Relaxed structures from a DFT study of H2O2 adsorbed on bare NiSi(010), in the setting Pnma, whose b is the shortest axis

They can include metastable forms and reference structures, such as a clean host or a free molecule. Learned potentials proposed many of the starting structures, and made any amorphous part.

A slab (H2Ni40O2Si40), relaxed in r2SCAN+rVV10 with the first 32 atoms held:
84
Lattice="10.1792 0 0 0 11.0949 0 0 0 24" pbc="T T F"
Si 4.181 0.468 5
Si 9.271 0.468 5
Si 1.636 2.305 5
Si 6.726 2.305 5
Ni 5.048 3.819 5
Ni 10.138 3.819 5
Ni 2.503 4.502 5
Ni 7.593 4.502 5
Si 4.181 6.016 5
Si 9.271 6.016 5
Si 1.636 7.853 5
Si 6.726 7.853 5
Ni 5.048 9.367 5
Ni 10.138 9.367 5
Ni 2.503 10.049 5
Ni 7.593 10.049 5
Ni 2.586 1.046 6.674
Ni 7.676 1.046 6.674
Ni 0.041 1.728 6.674
Ni 5.131 1.728 6.674
Si 3.453 3.242 6.674
Si 8.543 3.242 6.674
Si 0.908 5.079 6.674
Si 5.998 5.079 6.674
Ni 2.586 6.593 6.674
Ni 7.676 6.593 6.674
Ni 0.041 7.276 6.674
Ni 5.131 7.276 6.674
Si 3.453 8.79 6.674
Si 8.543 8.79 6.674
Si 0.908 10.627 6.674
Si 5.998 10.627 6.674
Si 4.182 5.859 8.208
Si 9.266 5.862 8.201
Si 1.639 8.017 8.202
Si 6.722 8.008 8.205
Ni 5.017 9.455 8.344
Si 4.177 0.556 8.415
Si 9.257 0.566 8.432
Si 1.615 2.212 8.403
Si 6.71 2.203 8.424
Ni 5.032 3.727 8.368
Ni 10.118 3.728 8.386
Ni 2.475 4.401 8.386
Ni 7.559 4.405 8.351
Ni 10.105 9.462 8.352
Ni 2.486 10.141 8.36
Ni 7.57 10.138 8.383
Ni 2.589 6.626 9.648
Ni 7.672 6.609 9.648
Ni 0.038 7.273 9.642
Ni 5.13 7.256 9.653
Si 0.872 5.185 9.912
Si 5.971 5.153 9.924
Si 3.446 8.735 9.927
Si 8.516 8.716 9.924
Ni 2.551 1.074 10.17
Ni 7.623 1.088 10.246
Ni 5.092 1.661 10.235
Si 3.495 3.283 10.172
Si 8.569 3.304 10.163
Si 0.952 10.538 10.165
Si 5.983 10.544 10.179
Ni 0 1.664 10.267
Ni 2.473 4.913 11.482
Ni 7.565 4.921 11.516
Ni 10.104 8.936 11.533
Si 9.219 0.014 11.627
Si 1.585 2.738 11.597
Si 6.669 2.752 11.633
Ni 4.968 4.18 11.618
Ni 10.064 4.186 11.598
Si 4.257 6.405 11.605
Si 9.355 6.416 11.6
Si 1.739 7.474 11.607
Si 6.826 7.468 11.599
Ni 5.005 8.908 11.565
Ni 2.442 9.693 11.617
Ni 7.506 9.703 11.597
Si 4.161 0.02 11.734
H 2.932 1.352 13.059
O 2.184 2.02 13.226
H 2.957 3.742 13.545
O 2.736 3.001 14.171

A slab (H2Ni40O2Si40), relaxed in r2SCAN+rVV10 with the first 32 atoms held:
84
Lattice="10.1792 0 0 0 11.0949 0 0 0 24" pbc="T T F"
Si 4.181 0.468 5
Si 9.271 0.468 5
Si 1.636 2.305 5
Si 6.726 2.305 5
Ni 5.048 3.819 5
Ni 10.138 3.819 5
Ni 2.503 4.502 5
Ni 7.593 4.502 5
Si 4.181 6.016 5
Si 9.271 6.016 5
Si 1.636 7.853 5
Si 6.726 7.853 5
Ni 5.048 9.367 5
Ni 10.138 9.367 5
Ni 2.503 10.049 5
Ni 7.593 10.049 5
Ni 2.586 1.046 6.674
Ni 7.676 1.046 6.674
Ni 0.041 1.728 6.674
Ni 5.131 1.728 6.674
Si 3.453 3.242 6.674
Si 8.543 3.242 6.674
Si 0.908 5.079 6.674
Si 5.998 5.079 6.674
Ni 2.586 6.593 6.674
Ni 7.676 6.593 6.674
Ni 0.041 7.276 6.674
Ni 5.131 7.276 6.674
Si 3.453 8.79 6.674
Si 8.543 8.79 6.674
Si 0.908 10.627 6.674
Si 5.998 10.627 6.674
Si 4.185 5.866 8.211
Si 9.268 5.858 8.205
Si 1.637 8.011 8.212
Si 6.722 7.997 8.208
Ni 2.476 4.419 8.348
Ni 7.558 4.412 8.337
Ni 5.016 9.454 8.347
Si 4.17 0.564 8.419
Si 9.246 0.56 8.403
Si 1.631 2.225 8.413
Si 6.712 2.213 8.426
Ni 5.03 3.736 8.361
Ni 10.114 3.731 8.383
Ni 10.108 9.472 8.392
Ni 2.488 10.142 8.368
Ni 7.573 10.133 8.379
Ni 2.59 6.614 9.661
Ni 7.671 6.593 9.657
Ni 0.042 7.253 9.651
Ni 5.133 7.25 9.669
Si 5.986 5.124 9.936
Si 0.898 5.151 9.924
Si 3.435 8.718 9.925
Si 8.501 8.686 9.919
Ni 2.552 1.11 10.225
Ni 7.633 1.101 10.247
Ni 5.097 1.688 10.222
Ni 10.17 1.702 10.18
Si 3.495 3.326 10.167
Si 8.511 3.319 10.169
Si 0.947 10.59 10.184
Si 6.021 10.567 10.153
Ni 2.477 4.933 11.536
Ni 5.024 8.964 11.518
Ni 10.093 8.973 11.485
Si 4.144 0.048 11.633
Si 9.196 0.044 11.603
Si 1.602 2.76 11.63
Ni 10.058 4.138 11.579
Ni 4.987 4.152 11.622
Ni 7.546 4.929 11.571
Si 4.289 6.378 11.611
Si 9.375 6.363 11.595
Si 6.802 7.449 11.611
Si 1.712 7.491 11.594
Ni 2.44 9.712 11.606
Ni 7.506 9.686 11.601
Si 6.686 2.698 11.753
H 9.899 1.882 13.027
O 9.569 0.954 13.216
H 7.751 1.498 13.56
O 8.432 1.064 14.144

A slab (H2Ni40O2Si40), relaxed in r2SCAN+rVV10 with the first 32 atoms held:
84
Lattice="10.1792 0 0 0 11.0949 0 0 0 24" pbc="T T F"
Si 4.181 0.468 5
Si 9.271 0.468 5
Si 1.636 2.305 5
Si 6.726 2.305 5
Ni 5.048 3.819 5
Ni 10.138 3.819 5
Ni 2.503 4.502 5
Ni 7.593 4.502 5
Si 4.181 6.016 5
Si 9.271 6.016 5
Si 1.636 7.853 5
Si 6.726 7.853 5
Ni 5.048 9.367 5
Ni 10.138 9.367 5
Ni 2.503 10.049 5
Ni 7.593 10.049 5
Ni 2.586 1.046 6.674
Ni 7.676 1.046 6.674
Ni 0.041 1.728 6.674
Ni 5.131 1.728 6.674
Si 3.453 3.242 6.674
Si 8.543 3.242 6.674
Si 0.908 5.079 6.674
Si 5.998 5.079 6.674
Ni 2.586 6.593 6.674
Ni 7.676 6.593 6.674
Ni 0.041 7.276 6.674
Ni 5.131 7.276 6.674
Si 3.453 8.79 6.674
Si 8.543 8.79 6.674
Si 0.908 10.627 6.674
Si 5.998 10.627 6.674
Si 4.181 5.858 8.2
Si 9.272 5.854 8.201
Si 1.638 8.012 8.204
Si 6.716 8.015 8.203
Ni 2.47 4.412 8.338
Si 4.156 0.569 8.419
Si 9.267 0.565 8.423
Si 1.623 2.208 8.424
Si 6.713 2.212 8.419
Ni 5.029 3.731 8.38
Ni 10.12 3.728 8.361
Ni 7.563 4.408 8.36
Ni 5.005 9.47 8.379
Ni 10.114 9.462 8.365
Ni 2.483 10.138 8.365
Ni 7.58 10.143 8.358
Ni 2.583 6.608 9.637
Ni 7.674 6.612 9.64
Ni 0.041 7.247 9.643
Ni 5.109 7.269 9.646
Si 0.895 5.136 9.924
Si 5.969 5.169 9.918
Si 8.514 8.71 9.909
Si 3.376 8.727 9.977
Ni 2.547 1.112 10.247
Ni 7.644 1.1 10.23
Ni 0.015 1.67 10.24
Ni 5.082 1.686 10.228
Si 3.452 3.332 10.165
Si 8.6 3.318 10.171
Si 0.995 10.522 10.197
Si 6.07 10.55 10.158
Ni 7.56 4.934 11.517
Ni 5.035 8.945 11.507
Ni 10.094 8.918 11.512
Si 9.234 0.012 11.612
Si 6.68 2.763 11.602
Ni 4.968 4.173 11.59
Ni 10.073 4.184 11.623
Ni 2.463 4.959 11.556
Si 4.286 6.404 11.604
Si 9.358 6.405 11.602
Si 1.691 7.399 11.587
Si 6.822 7.457 11.601
Ni 7.534 9.678 11.619
Si 4.148 11.083 11.557
Si 1.603 2.755 11.698
Ni 2.426 9.637 11.771
H 2.016 0.906 13.433
O 1.909 10.107 13.715
H 0.944 9.98 13.787
O 2.082 0.359 14.246

A slab (H2Ni40O2Si40), relaxed in r2SCAN+rVV10 with the first 32 atoms held:
84
Lattice="10.1792 0 0 0 11.0949 0 0 0 24" pbc="T T F"
Si 4.181 0.468 5
Si 9.271 0.468 5
Si 1.636 2.305 5
Si 6.726 2.305 5
Ni 5.048 3.819 5
Ni 10.138 3.819 5
Ni 2.503 4.502 5
Ni 7.593 4.502 5
Si 4.181 6.016 5
Si 9.271 6.016 5
Si 1.636 7.853 5
Si 6.726 7.853 5
Ni 5.048 9.367 5
Ni 10.138 9.367 5
Ni 2.503 10.049 5
Ni 7.593 10.049 5
Ni 2.586 1.046 6.674
Ni 7.676 1.046 6.674
Ni 0.041 1.728 6.674
Ni 5.131 1.728 6.674
Si 3.453 3.242 6.674
Si 8.543 3.242 6.674
Si 0.908 5.079 6.674
Si 5.998 5.079 6.674
Ni 2.586 6.593 6.674
Ni 7.676 6.593 6.674
Ni 0.041 7.276 6.674
Ni 5.131 7.276 6.674
Si 3.453 8.79 6.674
Si 8.543 8.79 6.674
Si 0.908 10.627 6.674
Si 5.998 10.627 6.674
Si 4.181 5.858 8.207
Si 9.267 5.866 8.204
Si 1.638 8.016 8.201
Si 6.725 8.006 8.206
Ni 7.558 4.409 8.346
Ni 5.019 9.454 8.341
Si 4.178 0.555 8.415
Si 9.256 0.568 8.431
Si 1.615 2.216 8.4
Si 6.709 2.207 8.419
Ni 5.029 3.728 8.369
Ni 10.117 3.731 8.387
Ni 2.474 4.401 8.387
Ni 10.105 9.465 8.358
Ni 2.487 10.14 8.359
Ni 7.572 10.138 8.387
Ni 2.589 6.624 9.648
Ni 0.04 7.275 9.649
Ni 7.673 6.607 9.652
Ni 5.131 7.254 9.651
Si 0.873 5.184 9.916
Si 5.972 5.15 9.925
Si 3.45 8.732 9.919
Si 8.515 8.713 9.929
Ni 2.554 1.078 10.156
Ni 7.616 1.094 10.24
Ni 5.091 1.666 10.236
Si 3.488 3.284 10.182
Si 8.563 3.309 10.158
Si 0.963 10.548 10.17
Si 5.974 10.548 10.176
Ni 0 1.672 10.265
Ni 2.463 4.915 11.49
Ni 7.564 4.924 11.522
Ni 10.114 8.953 11.532
Si 9.198 0.015 11.596
Si 1.577 2.745 11.607
Si 6.673 2.752 11.638
Ni 4.971 4.176 11.615
Ni 10.055 4.186 11.595
Si 4.258 6.403 11.601
Si 9.358 6.414 11.604
Si 1.744 7.482 11.608
Si 6.817 7.466 11.598
Ni 5.001 8.914 11.56
Ni 2.454 9.696 11.614
Ni 7.496 9.701 11.593
Si 4.162 0.032 11.747
H 1.444 0.244 13.052
H 3.061 1.597 13.133
O 2.16 2.037 13.267
O 1.321 0.919 13.77

A slab (H2Ni40O2Si40), relaxed in r2SCAN+rVV10 with the first 32 atoms held:
84
Lattice="10.1792 0 0 0 11.0949 0 0 0 24" pbc="T T F"
Si 4.181 0.468 5
Si 9.271 0.468 5
Si 1.636 2.305 5
Si 6.726 2.305 5
Ni 5.048 3.819 5
Ni 10.138 3.819 5
Ni 2.503 4.502 5
Ni 7.593 4.502 5
Si 4.181 6.016 5
Si 9.271 6.016 5
Si 1.636 7.853 5
Si 6.726 7.853 5
Ni 5.048 9.367 5
Ni 10.138 9.367 5
Ni 2.503 10.049 5
Ni 7.593 10.049 5
Ni 2.586 1.046 6.674
Ni 7.676 1.046 6.674
Ni 0.041 1.728 6.674
Ni 5.131 1.728 6.674
Si 3.453 3.242 6.674
Si 8.543 3.242 6.674
Si 0.908 5.079 6.674
Si 5.998 5.079 6.674
Ni 2.586 6.593 6.674
Ni 7.676 6.593 6.674
Ni 0.041 7.276 6.674
Ni 5.131 7.276 6.674
Si 3.453 8.79 6.674
Si 8.543 8.79 6.674
Si 0.908 10.627 6.674
Si 5.998 10.627 6.674
Si 4.178 5.828 8.182
Si 9.267 5.844 8.188
Si 1.627 8.033 8.178
Si 6.727 8.033 8.191
Si 4.164 0.565 8.405
Si 9.26 0.586 8.443
Si 1.622 2.194 8.433
Si 6.714 2.205 8.42
Ni 5.023 3.714 8.383
Ni 10.121 3.718 8.379
Ni 2.466 4.383 8.376
Ni 7.559 4.399 8.354
Ni 5.017 9.481 8.38
Ni 10.099 9.478 8.355
Ni 2.484 10.149 8.367
Ni 7.573 10.156 8.378
Ni 2.58 6.613 9.582
Ni 7.672 6.613 9.616
Ni 0.033 7.264 9.608
Ni 5.129 7.251 9.593
Si 0.88 5.168 9.901
Si 5.971 5.166 9.904
Si 3.424 8.691 9.889
Si 8.51 8.714 9.908
Ni 2.571 1.079 10.229
Ni 7.629 1.097 10.248
Ni 5.083 1.688 10.192
Si 3.426 3.282 10.208
Si 8.597 3.306 10.168
Si 0.951 10.573 10.165
Si 5.999 10.579 10.201
Ni 0.022 1.679 10.291
Ni 7.574 4.945 11.491
Ni 2.45 4.966 11.49
Ni 4.996 8.917 11.481
Ni 10.113 8.932 11.488
Si 9.224 0.013 11.621
Si 6.66 2.786 11.571
Ni 4.955 4.196 11.576
Ni 10.083 4.184 11.586
Si 4.257 6.43 11.563
Si 9.379 6.413 11.579
Si 1.718 7.421 11.571
Si 6.809 7.462 11.572
Ni 2.427 9.648 11.57
Ni 7.515 9.691 11.595
Si 4.116 0.043 11.719
Si 1.59 2.679 11.802
O 4.315 0.713 13.245
O 1.899 2.158 13.321
H 2.742 1.702 13.49
H 4.598 0.099 13.93

A slab (H2Ni40O2Si40), relaxed in rev-vdW-DF2 with the first 32 atoms held:
84
Lattice="10.2708 0 0 0 11.1947 0 0 0 24.216" pbc="T T F"
Si 4.219 0.472 5.045
Si 9.354 0.472 5.045
Si 1.651 2.326 5.045
Si 6.787 2.326 5.045
Ni 5.093 3.853 5.045
Ni 10.229 3.853 5.045
Ni 2.526 4.543 5.045
Ni 7.661 4.543 5.045
Si 4.219 6.07 5.045
Si 9.354 6.07 5.045
Si 1.651 7.924 5.045
Si 6.787 7.924 5.045
Ni 5.093 9.451 5.045
Ni 10.229 9.451 5.045
Ni 2.526 10.139 5.045
Ni 7.661 10.139 5.045
Ni 2.609 1.055 6.734
Ni 7.745 1.055 6.734
Ni 0.041 1.744 6.734
Ni 5.177 1.744 6.734
Si 3.484 3.271 6.734
Si 8.62 3.271 6.734
Si 0.916 5.125 6.734
Si 6.052 5.125 6.734
Ni 2.609 6.652 6.734
Ni 7.745 6.652 6.734
Ni 0.041 7.341 6.734
Ni 5.177 7.341 6.734
Si 3.484 8.869 6.734
Si 8.62 8.869 6.734
Si 0.916 10.723 6.734
Si 6.052 10.723 6.734
Si 4.192 5.916 8.272
Si 9.342 5.93 8.3
Si 1.642 8.042 8.3
Si 6.797 8.084 8.265
Ni 5.061 3.775 8.438
Ni 7.614 4.449 8.443
Ni 2.485 4.453 8.43
Ni 10.205 9.536 8.425
Ni 5.067 9.552 8.411
Ni 2.502 10.207 8.423
Ni 7.645 10.233 8.443
Si 4.188 0.56 8.472
Si 9.33 0.576 8.504
Si 1.616 2.248 8.472
Si 6.745 2.235 8.487
Ni 10.207 3.778 8.471
Ni 5.182 7.338 9.666
Ni 2.622 6.668 9.812
Ni 7.718 6.673 9.754
Ni 0.045 7.313 9.788
Si 3.476 8.813 9.993
Si 8.608 8.796 9.998
Si 0.945 5.19 10.053
Si 5.981 5.183 10.06
Ni 2.575 1.096 10.224
Si 8.636 3.336 10.247
Si 6.083 10.649 10.238
Si 0.955 10.658 10.233
Ni 7.679 1.126 10.32
Ni -0.001 1.695 10.347
Ni 5.117 1.692 10.295
Si 3.5 3.364 10.274
Ni 7.637 4.955 11.621
Si 4.312 6.608 11.63
Ni 5.074 9.017 11.621
Ni 10.19 9.091 11.625
Si 4.163 0.04 11.706
Si 9.305 0.084 11.74
Si 6.656 2.822 11.707
Ni 10.159 4.17 11.677
Si 9.466 6.406 11.748
Si 6.943 7.593 11.726
Ni 2.458 9.791 11.694
Ni 7.604 9.828 11.684
Si 1.572 2.646 11.798
Ni 2.516 5.022 11.764
Si 1.708 7.573 11.76
Ni 4.957 4.309 11.879
O 2.01 2.15 13.308
O 3.598 4.236 13.362
H 2.656 2.825 13.671
H 3.791 4.899 14.047

A slab (H2Ni40O2Si40), relaxed in vdW-DF2 with the first 32 atoms held:
84
Lattice="10.5823 0 0 0 11.5342 0 0 0 24.9504" pbc="T T F"
Si 4.347 0.486 5.198
Si 9.638 0.486 5.198
Si 1.701 2.396 5.198
Si 6.992 2.396 5.198
Ni 5.248 3.97 5.198
Ni 10.54 3.97 5.198
Ni 2.602 4.68 5.198
Ni 7.894 4.68 5.198
Si 4.347 6.254 5.198
Si 9.638 6.254 5.198
Si 1.701 8.164 5.198
Si 6.992 8.164 5.198
Ni 5.248 9.738 5.198
Ni 10.54 9.738 5.198
Ni 2.602 10.447 5.198
Ni 7.894 10.447 5.198
Ni 2.688 1.087 6.938
Ni 7.98 1.087 6.938
Ni 0.043 1.796 6.938
Ni 5.334 1.796 6.938
Si 3.59 3.37 6.938
Si 8.881 3.37 6.938
Si 0.944 5.28 6.938
Si 6.236 5.28 6.938
Ni 2.688 6.854 6.938
Ni 7.98 6.854 6.938
Ni 0.043 7.564 6.938
Ni 5.334 7.564 6.938
Si 3.59 9.138 6.938
Si 8.881 9.138 6.938
Si 0.944 11.048 6.938
Si 6.236 11.048 6.938
Si 6.938 2.41 8.649
Ni 7.899 4.648 8.649
Si 4.295 6.21 8.615
Si 9.615 6.223 8.634
Si 1.667 8.185 8.642
Si 6.97 8.214 8.618
Si 4.305 0.486 8.66
Si 9.617 0.482 8.67
Si 1.657 2.405 8.651
Ni 5.236 3.995 8.663
Ni 10.553 3.996 8.695
Ni 2.597 4.63 8.679
Ni 5.25 9.785 8.658
Ni 10.548 9.774 8.664
Ni 2.604 10.424 8.656
Ni 7.901 10.436 8.662
Ni 7.95 6.908 10.327
Ni 5.308 7.532 10.273
Ni 7.935 1.135 10.384
Ni 2.648 1.152 10.393
Ni 5.278 1.77 10.415
Si 8.878 3.312 10.383
Si 1.017 5.324 10.425
Si 6.262 5.33 10.357
Ni 2.677 6.898 10.373
Ni 0.022 7.514 10.351
Si 3.606 9.091 10.367
Si 8.904 9.089 10.373
Si 0.975 11.078 10.412
Si 6.249 11.095 10.401
Ni 0.007 1.723 10.477
Si 3.562 3.374 10.503
Ni 5.261 4.046 11.922
Ni 10.47 4.035 11.866
Ni 7.878 4.683 11.903
Ni 5.236 9.714 11.904
Ni 10.508 9.736 11.92
Ni 2.584 10.38 11.917
Ni 7.855 10.38 11.914
Si 4.328 0.311 12.025
Si 4.405 6.205 12
Si 9.573 0.332 12.084
Si 1.601 2.496 12.079
Si 6.979 2.533 12.075
Si 9.609 6.189 12.058
Si 6.983 8.222 12.056
Si 1.688 8.255 12.07
Ni 2.575 4.74 12.158
O 1.867 1.931 13.62
O 2.506 4.494 14.083
H 2.143 2.7 14.189
H 3.154 5.012 14.584

A slab (H2Ni40O2Si40), relaxed in RPBE with the first 32 atoms held:
84
Lattice="10.3644 0 0 0 11.2968 0 0 0 24.4368" pbc="T T F"
Si 4.257 0.476 5.091
Si 9.44 0.476 5.091
Si 1.666 2.347 5.091
Si 6.848 2.347 5.091
Ni 5.14 3.889 5.091
Ni 10.322 3.889 5.091
Ni 2.549 4.584 5.091
Ni 7.731 4.584 5.091
Si 4.257 6.125 5.091
Si 9.44 6.125 5.091
Si 1.666 7.996 5.091
Si 6.848 7.996 5.091
Ni 5.14 9.537 5.091
Ni 10.322 9.537 5.091
Ni 2.549 10.232 5.091
Ni 7.731 10.232 5.091
Ni 2.633 1.065 6.795
Ni 7.816 1.065 6.795
Ni 0.042 1.759 6.795
Ni 5.224 1.759 6.795
Si 3.516 3.301 6.795
Si 8.699 3.301 6.795
Si 0.924 5.171 6.795
Si 6.107 5.171 6.795
Ni 2.633 6.713 6.795
Ni 7.816 6.713 6.795
Ni 0.042 7.408 6.795
Ni 5.224 7.408 6.795
Si 3.516 8.95 6.795
Si 8.699 8.95 6.795
Si 0.924 10.82 6.795
Si 6.107 10.82 6.795
Si 4.24 5.934 8.322
Si 9.436 5.945 8.348
Si 1.669 8.15 8.349
Si 6.862 8.195 8.314
Ni 5.107 3.789 8.529
Ni 2.502 4.477 8.512
Ni 7.679 4.469 8.533
Ni 10.295 9.64 8.509
Ni 5.109 9.66 8.501
Ni 2.525 10.32 8.51
Ni 7.718 10.348 8.528
Si 4.234 0.581 8.554
Si 9.433 0.596 8.589
Si 6.822 2.244 8.566
Si 1.646 2.256 8.557
Ni 10.3 3.791 8.555
Ni 5.225 7.405 9.698
Ni 2.646 6.725 9.84
Ni 7.782 6.733 9.769
Ni 0.044 7.379 9.803
Si 0.944 5.249 10.134
Si 6.017 5.245 10.148
Si 3.491 8.879 10.075
Si 8.672 8.858 10.077
Ni 2.595 1.114 10.351
Ni 7.754 1.148 10.433
Ni 5.161 1.705 10.403
Si 3.526 3.408 10.394
Si 8.734 3.381 10.373
Si 0.973 10.743 10.351
Si 6.16 10.746 10.351
Ni 0.003 1.707 10.472
Si 6.702 2.924 11.747
Ni 7.713 5.073 11.715
Si 4.347 6.7 11.69
Ni 5.125 9.067 11.705
Ni 10.281 9.103 11.72
Si 9.387 0.023 11.802
Ni 10.255 4.267 11.808
Si 9.562 6.536 11.814
Si 1.732 7.583 11.833
Si 6.995 7.596 11.787
Ni 2.476 9.829 11.823
Ni 7.671 9.858 11.812
Si 4.196 11.284 11.754
Si 1.589 2.716 11.922
Ni 2.529 5.13 11.878
Ni 4.99 4.401 12.009
O 1.975 2.242 13.469
O 3.639 4.345 13.532
H 2.619 2.907 13.834
H 3.826 5.034 14.188

A slab (H2Ni40O2Si40), relaxed in rev-vdW-DF2 with the first 32 atoms held:
84
Lattice="10.2708 0 0 0 11.1947 0 0 0 24.216" pbc="T T F"
Si 4.219 0.472 5.045
Si 9.354 0.472 5.045
Si 1.651 2.326 5.045
Si 6.787 2.326 5.045
Ni 5.093 3.853 5.045
Ni 10.229 3.853 5.045
Ni 2.526 4.543 5.045
Ni 7.661 4.543 5.045
Si 4.219 6.07 5.045
Si 9.354 6.07 5.045
Si 1.651 7.924 5.045
Si 6.787 7.924 5.045
Ni 5.093 9.451 5.045
Ni 10.229 9.451 5.045
Ni 2.526 10.139 5.045
Ni 7.661 10.139 5.045
Ni 2.609 1.055 6.734
Ni 7.745 1.055 6.734
Ni 0.041 1.744 6.734
Ni 5.177 1.744 6.734
Si 3.484 3.271 6.734
Si 8.62 3.271 6.734
Si 0.916 5.125 6.734
Si 6.052 5.125 6.734
Ni 2.609 6.652 6.734
Ni 7.745 6.652 6.734
Ni 0.041 7.341 6.734
Ni 5.177 7.341 6.734
Si 3.484 8.869 6.734
Si 8.62 8.869 6.734
Si 0.916 10.723 6.734
Si 6.052 10.723 6.734
Si 4.206 5.894 8.263
Si 9.339 5.911 8.27
Si 1.631 8.091 8.259
Si 6.778 8.091 8.272
Ni 10.207 3.757 8.449
Ni 2.489 4.423 8.446
Ni 7.627 4.44 8.424
Ni 10.19 9.562 8.426
Ni 2.503 10.232 8.438
Ni 7.639 10.241 8.446
Si 4.186 0.57 8.475
Si 9.329 0.591 8.514
Si 1.621 2.215 8.504
Si 6.76 2.225 8.49
Ni 5.066 3.754 8.451
Ni 5.063 9.566 8.451
Ni 2.601 6.676 9.689
Ni 7.739 6.68 9.726
Ni 0.031 7.324 9.716
Ni 5.175 7.309 9.701
Si 0.899 5.206 9.981
Si 6.038 5.202 9.986
Si 3.466 8.775 9.968
Si 8.598 8.803 9.99
Si 8.67 3.335 10.249
Si 0.957 10.668 10.246
Ni 2.591 1.091 10.308
Ni 7.697 1.105 10.324
Ni 5.126 1.703 10.269
Si 3.463 3.316 10.289
Si 6.061 10.672 10.281
Ni 0.02 1.695 10.371
Ni 2.473 4.998 11.598
Ni 7.643 4.963 11.597
Ni 5.042 9.014 11.587
Ni 10.206 9.034 11.595
Si 9.306 0.041 11.737
Si 6.717 2.78 11.688
Ni 5.009 4.217 11.669
Ni 10.179 4.204 11.675
Si 9.47 6.436 11.7
Si 4.308 6.457 11.686
Si 1.738 7.515 11.693
Si 6.883 7.564 11.695
Ni 2.452 9.746 11.659
Ni 7.592 9.797 11.69
Si 4.147 0.055 11.803
Si 1.599 2.691 11.896
O 4.337 0.735 13.344
O 1.92 2.168 13.425
H 2.772 1.7 13.587
H 4.609 0.109 14.038

A slab (H2Ni40O2Si40), relaxed in vdW-DF2 with the first 32 atoms held:
84
Lattice="10.5823 0 0 0 11.5342 0 0 0 24.9504" pbc="T T F"
Si 4.347 0.486 5.198
Si 9.638 0.486 5.198
Si 1.701 2.396 5.198
Si 6.992 2.396 5.198
Ni 5.248 3.97 5.198
Ni 10.54 3.97 5.198
Ni 2.602 4.68 5.198
Ni 7.894 4.68 5.198
Si 4.347 6.254 5.198
Si 9.638 6.254 5.198
Si 1.701 8.164 5.198
Si 6.992 8.164 5.198
Ni 5.248 9.738 5.198
Ni 10.54 9.738 5.198
Ni 2.602 10.447 5.198
Ni 7.894 10.447 5.198
Ni 2.688 1.087 6.938
Ni 7.98 1.087 6.938
Ni 0.043 1.796 6.938
Ni 5.334 1.796 6.938
Si 3.59 3.37 6.938
Si 8.881 3.37 6.938
Si 0.944 5.28 6.938
Si 6.236 5.28 6.938
Ni 2.688 6.854 6.938
Ni 7.98 6.854 6.938
Ni 0.043 7.564 6.938
Ni 5.334 7.564 6.938
Si 3.59 9.138 6.938
Si 8.881 9.138 6.938
Si 0.944 11.048 6.938
Si 6.236 11.048 6.938
Si 6.959 2.405 8.648
Ni 7.892 4.639 8.65
Si 4.315 6.197 8.619
Si 9.597 6.212 8.614
Si 1.664 8.213 8.61
Si 6.961 8.216 8.624
Ni 7.902 10.448 8.648
Si 4.304 0.484 8.651
Si 9.622 0.502 8.683
Si 1.671 2.38 8.691
Ni 5.25 3.978 8.656
Ni 10.546 3.973 8.667
Ni 2.604 4.616 8.698
Ni 5.252 9.792 8.701
Ni 10.538 9.792 8.657
Ni 2.605 10.438 8.662
Si 0.918 5.368 10.331
Ni 2.648 6.886 10.286
Ni 7.949 6.915 10.319
Ni 5.308 7.503 10.312
Ni 10.581 7.539 10.282
Si 3.579 9.036 10.329
Ni 7.958 1.143 10.396
Ni 5.31 1.74 10.394
Si 3.612 3.298 10.442
Si 8.911 3.328 10.399
Si 6.259 5.338 10.354
Si 8.882 9.099 10.351
Si 0.966 11.103 10.411
Si 6.275 11.111 10.431
Ni 2.678 1.142 10.496
Ni 0.03 1.742 10.521
Ni 2.542 4.715 11.82
Ni 5.212 9.683 11.811
Ni 5.228 4.054 11.899
Ni 10.49 4.091 11.886
Ni 7.901 4.728 11.878
Ni 10.514 9.709 11.881
Ni 2.549 10.306 11.865
Ni 7.865 10.373 11.932
Si 6.985 2.605 12.017
Si 4.306 6.178 12.023
Si 6.976 8.229 12.045
Si 4.291 0.264 12.081
Si 9.594 0.31 12.094
Si 9.645 6.241 12.073
Si 1.658 8.175 12.058
Si 1.613 2.576 12.19
O 4.437 0.98 13.63
O 1.756 1.961 13.733
H 2.648 1.678 14.016
H 4.872 0.431 14.302
